Relaxed structures from a DFT study of gaseous BiF; name: bismuth monofluoride

They can include metastable forms and fragments. An ion may have rearranged or come apart. Learned potentials proposed many of the starting structures.

The neutral form of BiF (1 Bi and 1 F atoms, triplet), relaxed in ωB97X-D3(BJ):
2
pbc="F F F"
Bi -0.747 0.094 0.677
F 0.747 -0.094 -0.677

The cation of BiF (1 Bi and 1 F atoms, charge +1, doublet), relaxed in ωB97X-D3(BJ):
2
pbc="F F F"
Bi -0.71 0.074 0.661
F 0.71 -0.074 -0.661

The anion of BiF (1 Bi and 1 F atoms, charge -1, doublet), relaxed in ωB97X-D3(BJ):
2
pbc="F F F"
Bi -0.774 0.08 0.721
F 0.774 -0.08 -0.721
